Relaxed surfaces of Ba4Ru3O10 (Cmce)

Miller indices refer to the conventional cell with roughly a = 5.8 Å, b = 13.3 Å, c = 13.1 Å. A slab's termination, or an adsorbate's site, needn't be the most stable one. Unless it was free, the lattice is the bulk crystal's, which may come from another functional.

A (010) slab with H added as an adsorbate (Ba16HO40Ru12, net moment 1 μB), relaxed in r2SCAN with the first 22 atoms held:
69
Lattice="5.7796 0 0 0 13.1055 0 0 0 29.5494" pbc="T T F"
O 0.002 8.563 6.66
O 2.891 11.087 6.659
Ba 2.888 8.337 6.869
Ba 5.777 11.314 6.868
Ru 5.779 8.46 8.57
O 1.44 9.828 8.595
O 4.333 9.825 8.596
Ru 2.889 11.194 8.569
O 1.367 7.054 8.741
O 4.411 7.053 8.741
O 1.526 12.607 8.74
O 4.252 12.604 8.741
Ba 0 1.81 9.74
Ba 2.89 4.743 9.74
O 2.89 2.009 9.759
O 0 4.544 9.759
Ru 2.89 0 10.207
Ru 0 6.553 10.207
Ba 2.89 8.363 10.675
O 0 8.561 10.656
O 2.89 11.097 10.656
Ba 0 11.295 10.675
O 1.345 6.041 11.648
O 1.54 0.475 11.659
O 4.239 0.498 11.651
O 4.433 6.059 11.651
Ru 2.878 1.951 11.834
O 1.411 3.237 11.836
O 4.301 3.286 11.835
Ru 5.768 4.587 11.833
O 2.902 8.301 13.289
O 5.752 11.326 13.301
Ba 0.003 7.93 13.38
Ba 2.887 11.711 13.396
Ba 5.76 1.39 13.7
O -0.001 4.678 13.75
Ba 2.874 5.14 13.689
O 2.89 1.842 13.759
O 1.572 9.896 15.124
Ru 2.918 8.471 15.2
O 4.455 9.683 15.153
Ru 0.01 11.119 15.203
O 4.221 6.966 15.43
O 1.52 7.065 15.442
O 1.27 12.667 15.446
O 4.39 12.517 15.527
Ba 2.853 1.784 16.35
O 5.743 1.895 16.441
O 2.818 4.56 16.412
Ba 5.726 4.684 16.353
Ru 2.865 6.561 16.91
Ru 0.008 13.011 16.967
Ba 5.766 8.312 17.304
O 2.913 8.577 17.269
O 0.058 10.993 17.282
Ba 2.841 11.207 17.29
O 4.208 5.967 18.338
O 1.511 6.101 18.341
O 1.437 0.478 18.362
O 1.153 3.409 18.389
Ru 5.739 1.841 18.525
O 4.06 3.014 18.464
Ru 2.79 4.581 18.493
O 4.505 0.085 18.712
H 5.062 12.726 19.354
Ba 5.663 4.744 20.179
Ba 2.738 1.799 20.276
O 5.71 1.996 20.426
O 2.756 4.458 20.405

A (010) slab with H added as an adsorbate (Ba16HO40Ru12, net moment 1 μB), relaxed in r2SCAN with the first 22 atoms held:
69
Lattice="5.7796 0 0 0 13.1055 0 0 0 29.5494" pbc="T T F"
O 0.002 8.563 6.66
O 2.891 11.087 6.659
Ba 2.888 8.337 6.869
Ba 5.777 11.314 6.868
Ru 5.779 8.46 8.57
O 1.44 9.828 8.595
O 4.333 9.825 8.596
Ru 2.889 11.194 8.569
O 1.367 7.054 8.741
O 4.411 7.053 8.741
O 1.526 12.607 8.74
O 4.252 12.604 8.741
Ba 0 1.81 9.74
Ba 2.89 4.743 9.74
O 2.89 2.009 9.759
O 0 4.544 9.759
Ru 2.89 0 10.207
Ru 0 6.553 10.207
Ba 2.89 8.363 10.675
O 0 8.561 10.656
O 2.89 11.097 10.656
Ba 0 11.295 10.675
O 1.547 0.485 11.672
O 4.232 0.484 11.672
O 1.341 6.071 11.671
O 4.438 6.07 11.671
Ru 2.89 1.959 11.829
O 1.447 3.279 11.785
O 4.335 3.277 11.785
Ru 0 4.594 11.828
O 0.002 10.998 13.192
O 2.885 8.582 13.325
Ba 2.889 11.589 13.345
Ba 0.001 8.016 13.385
Ba 0.001 1.485 13.684
Ba 2.89 5.078 13.692
O 2.889 1.967 13.751
O 0 4.602 13.759
Ru 5.778 11.163 15.114
Ru 2.888 8.527 15.261
O 1.335 12.615 15.294
O 4.449 12.62 15.29
O 1.56 7.035 15.415
O 4.219 7.039 15.415
O 1.408 9.864 15.391
O 4.357 9.875 15.385
Ba 2.89 1.731 16.336
O 0.001 1.775 16.433
O 2.89 4.538 16.367
Ba 0 4.653 16.359
Ru 2.89 6.541 16.876
Ru 0 12.882 16.884
Ba 5.778 8.284 17.342
O 2.891 8.527 17.298
Ba 2.886 11.272 17.314
O 5.779 10.985 17.974
O 1.357 0.35 18.314
O 4.419 0.351 18.31
O 1.514 6.009 18.314
O 4.266 6.008 18.314
O 1.454 3.226 18.388
O 4.32 3.222 18.386
Ru 5.779 1.824 18.511
Ru 2.889 4.579 18.451
H 0.002 11.461 18.816
Ba 2.89 1.704 20.106
Ba 0 4.708 20.142
O 5.778 1.978 20.389
O 2.89 4.453 20.354

A (010) slab with H added as an adsorbate (Ba16HO40Ru12, net moment 1 μB), relaxed in r2SCAN with the first 22 atoms held:
69
Lattice="5.7796 0 0 0 13.1055 0 0 0 29.5494" pbc="T T F"
O 0.002 8.563 6.66
O 2.891 11.087 6.659
Ba 2.888 8.337 6.869
Ba 5.777 11.314 6.868
Ru 5.779 8.46 8.57
O 1.44 9.828 8.595
O 4.333 9.825 8.596
Ru 2.889 11.194 8.569
O 1.367 7.054 8.741
O 4.411 7.053 8.741
O 1.526 12.607 8.74
O 4.252 12.604 8.741
Ba 0 1.81 9.74
Ba 2.89 4.743 9.74
O 2.89 2.009 9.759
O 0 4.544 9.759
Ru 2.89 0 10.207
Ru 0 6.553 10.207
Ba 2.89 8.363 10.675
O 0 8.561 10.656
O 2.89 11.097 10.656
Ba 0 11.295 10.675
O 1.544 0.501 11.654
O 4.236 0.482 11.66
O 1.345 6.066 11.657
O 4.436 6.05 11.654
Ru 2.899 1.957 11.83
O 1.474 3.292 11.818
O 4.364 3.251 11.821
Ru 0.009 4.592 11.832
O 2.884 8.383 13.268
O 0.031 11.316 13.29
Ba 0 7.977 13.365
Ba 2.892 11.693 13.373
Ba 0.009 1.416 13.691
Ba 2.895 5.134 13.685
O 2.892 1.883 13.758
O 0.006 4.655 13.753
O 4.263 9.9 15.137
Ru 2.875 8.501 15.183
O 1.378 9.773 15.16
Ru 5.779 11.152 15.201
O 1.554 7.018 15.399
O 4.243 7.067 15.412
O 4.491 12.677 15.415
O 1.379 12.572 15.488
Ba 2.894 1.811 16.338
O 5.768 1.939 16.419
O 2.909 4.579 16.395
Ba 0.02 4.699 16.35
Ru 2.898 6.585 16.878
Ru 5.759 13.049 16.93
O 2.884 8.592 17.248
Ba 0.007 8.339 17.275
O 5.742 11.032 17.288
Ba 2.935 11.234 17.255
O 4.332 0.506 18.331
O 1.534 6.013 18.314
O 4.267 6.102 18.331
O 4.489 3.385 18.392
Ru 5.772 1.884 18.509
O 1.615 3.134 18.451
Ru 2.94 4.633 18.468
O 1.278 0.187 18.655
H 0.751 12.782 19.284
Ba 0.06 4.786 20.157
Ba 3.011 1.881 20.256
O 0.021 2.047 20.421
O 2.963 4.53 20.388

A (010) slab with H added as an adsorbate (Ba16HO40Ru12, net moment 1 μB), relaxed in r2SCAN with the first 22 atoms held:
69
Lattice="5.7796 0 0 0 13.1055 0 0 0 29.5494" pbc="T T F"
O 0.002 8.563 6.66
O 2.891 11.087 6.659
Ba 2.888 8.337 6.869
Ba 5.777 11.314 6.868
Ru 5.779 8.46 8.57
O 1.44 9.828 8.595
O 4.333 9.825 8.596
Ru 2.889 11.194 8.569
O 1.367 7.054 8.741
O 4.411 7.053 8.741
O 1.526 12.607 8.74
O 4.252 12.604 8.741
Ba 0 1.81 9.74
Ba 2.89 4.743 9.74
O 2.89 2.009 9.759
O 0 4.544 9.759
Ru 2.89 0 10.207
Ru 0 6.553 10.207
Ba 2.89 8.363 10.675
O 0 8.561 10.656
O 2.89 11.097 10.656
Ba 0 11.295 10.675
O 1.544 0.494 11.656
O 4.236 0.494 11.656
O 1.346 6.058 11.654
O 4.433 6.057 11.654
Ru 2.89 1.958 11.834
O 1.446 3.275 11.826
O 4.336 3.274 11.826
Ru 0 4.594 11.833
O 2.89 8.342 13.278
O 0 11.295 13.264
Ba 0 7.974 13.368
Ba 2.89 11.686 13.369
Ba 0 1.419 13.688
Ba 2.89 5.144 13.686
O 2.89 1.883 13.761
O 0 4.67 13.759
O 1.441 9.807 15.124
O 4.336 9.809 15.124
Ru 2.89 8.508 15.19
Ru 0 11.153 15.175
O 1.54 7.045 15.427
O 4.241 7.046 15.428
O 1.343 12.615 15.419
O 4.438 12.616 15.419
Ba 0.001 4.742 16.349
Ba 2.89 1.821 16.352
O 0.001 1.982 16.385
O 2.891 4.606 16.436
Ru 2.891 6.618 16.905
Ru 0 13.057 16.89
O 0 11.053 17.235
Ba 0 8.386 17.271
O 2.89 8.636 17.257
Ba 2.89 11.306 17.289
O 1.537 6.107 18.343
O 4.243 6.108 18.343
O 1.363 0.421 18.357
O 4.417 0.422 18.356
Ru 0.001 1.876 18.424
O 1.418 3.285 18.517
O 4.366 3.286 18.518
Ru 2.891 4.662 18.515
Ba 2.891 1.807 20.11
Ba 0.001 4.862 20.137
O 2.89 4.563 20.424
O 0.001 1.864 20.582
H 0.002 0.918 20.763
